Relaxed crystal structures

LiFeF4 (P2/c), relaxed in r2SCAN+U:
{"group": "P2/c", "cell": {"a": 4.607, "b": 5.563, "c": 4.993, "beta": 91.14}, "sites": [["Li", "2e", 0, 0.1429, 0.25], ["Fe", "2f", 0.5, 0.6713, 0.25], ["F", "4g", 0.2373, 0.1187, 0.5858], ["F", "4g", 0.2784, 0.3911, 0.0745]]}

LiFeF3 (Fddd), relaxed in r2SCAN+U:
{"group": "Fddd", "origin": 2, "cell": {"a": 5.783, "b": 8.846, "c": 18.426}, "sites": [["Li", "16f", 0.125, 0.9749, 0.125], ["Fe", "16g", 0.125, 0.125, 0.7077], ["F", "16e", 0.8861, 0.125, 0.125], ["F", "32h", 0.6339, 0.35, 0.0436]]}

LiFeF3 (Fddd), relaxed in r2SCAN+U:
{"group": "Fddd", "origin": 2, "cell": {"a": 6.056, "b": 7.815, "c": 18.998}, "sites": [["Li", "16g", 0.125, 0.125, 0.0511], ["Fe", "16g", 0.125, 0.125, 0.7006], ["F", "16e", 0.8806, 0.125, 0.125], ["F", "32h", 0.6196, 0.3747, 0.0284]]}

SrFe2F6 (Fddd), relaxed in r2SCAN+U:
{"group": "Fddd", "origin": 2, "cell": {"a": 7.497, "b": 7.629, "c": 18.72}, "sites": [["Sr", "8a", 0.125, 0.125, 0.125], ["Fe", "16g", 0.125, 0.125, 0.7101], ["F", "16e", 0.8002, 0.125, 0.125], ["F", "32h", 0.6753, 0.3971, 0.0347]]}

CaFe2F6 (Fddd), relaxed in r2SCAN+U:
{"group": "Fddd", "origin": 2, "cell": {"a": 7.346, "b": 7.197, "c": 18.573}, "sites": [["Ca", "8a", 0.125, 0.125, 0.125], ["Fe", "16g", 0.125, 0.125, 0.7073], ["F", "16e", 0.8188, 0.125, 0.125], ["F", "32h", 0.6647, 0.3995, 0.0377]]}

CaFe2F6 (C2/m), relaxed in r2SCAN+U:
{"group": "C2/m", "cell": {"a": 5.433, "b": 9.07, "c": 4.915, "beta": 90.21}, "sites": [["Ca", "2a", 0, 0, 0], ["Fe", "4h", 0, 0.3315, 0.5], ["F", "4i", 0.3416, 0, 0.2735], ["F", "8j", 0.1737, 0.1757, 0.7323]]}

PbFe2F6 (Fddd), relaxed in r2SCAN+U:
{"group": "Fddd", "origin": 2, "cell": {"a": 7.556, "b": 7.647, "c": 18.875}, "sites": [["Pb", "8a", 0.125, 0.125, 0.125], ["Fe", "16g", 0.125, 0.125, 0.7098], ["F", "16e", 0.7975, 0.125, 0.125], ["F", "32h", 0.6767, 0.3958, 0.0338]]}

PbFe2F6 (C2/c), relaxed in r2SCAN+U:
{"group": "C2/c", "cell": {"a": 7.481, "b": 7.462, "c": 10.525, "beta": 117.91}, "sites": [["Pb", "4e", 0, 0.1327, 0.25], ["Fe", "8f", 0.0882, 0.3936, 0.9164], ["F", "8f", 0.0686, 0.3409, 0.478], ["F", "8f", 0.1264, 0.1158, 0.9039], ["F", "8f", 0.1935, 0.4423, 0.7763]]}

Pb2FeF6 (Cmce), relaxed in r2SCAN+U:
{"group": "Cmce", "cell": {"a": 15.659, "b": 5.662, "c": 5.661}, "sites": [["Pb", "8d", 0.3448, 0, 0], ["Fe", "4a", 0, 0, 0], ["F", "8f", 0, 0.3243, 0.1757], ["F", "8d", 0.1267, 0, 0], ["F", "8e", 0.25, 0.2482, 0.25]]}

SrFe2F6 (C2/c), relaxed in r2SCAN+U:
{"group": "C2/c", "cell": {"a": 7.61, "b": 7.72, "c": 9.994, "beta": 114.99}, "sites": [["Sr", "4e", 0, 0.1314, 0.25], ["Fe", "8f", 0.0834, 0.3775, 0.9213], ["F", "8f", 0.0546, 0.3534, 0.4384], ["F", "8f", 0.1383, 0.1068, 0.9297], ["F", "8f", 0.1806, 0.3783, 0.7505]]}

RbFe2F6 (Imma), relaxed in r2SCAN+U:
{"group": "Imma", "cell": {"a": 7.173, "b": 7.507, "c": 10.462}, "sites": [["Rb", "4e", 0, 0.25, 0.6164], ["Fe", "4a", 0, 0, 0], ["Fe", "4c", 0.25, 0.25, 0.25], ["F", "4e", 0, 0.25, 0.9489], ["F", "4e", 0, 0.25, 0.3326], ["F", "16j", 0.1925, 0.0382, 0.1248]]}

PbFe2F6 (C2/c), relaxed in PBE+U:
{"group": "C2/c", "cell": {"a": 7.718, "b": 7.806, "c": 10.282, "beta": 113.34}, "sites": [["Pb", "4e", 0, 0.1197, 0.25], ["Fe", "8f", 0.0873, 0.3804, 0.9197], ["F", "8f", 0.0476, 0.3513, 0.4482], ["F", "8f", 0.1321, 0.1095, 0.9212], ["F", "8f", 0.1829, 0.4006, 0.7628]]}

PbFe2F6 (Fddd), relaxed in PBE+U:
{"group": "Fddd", "origin": 2, "cell": {"a": 7.655, "b": 7.778, "c": 19.158}, "sites": [["Pb", "8a", 0.125, 0.125, 0.125], ["Fe", "16g", 0.125, 0.125, 0.71], ["F", "16e", 0.7975, 0.125, 0.125], ["F", "32h", 0.6771, 0.3957, 0.0342]]}
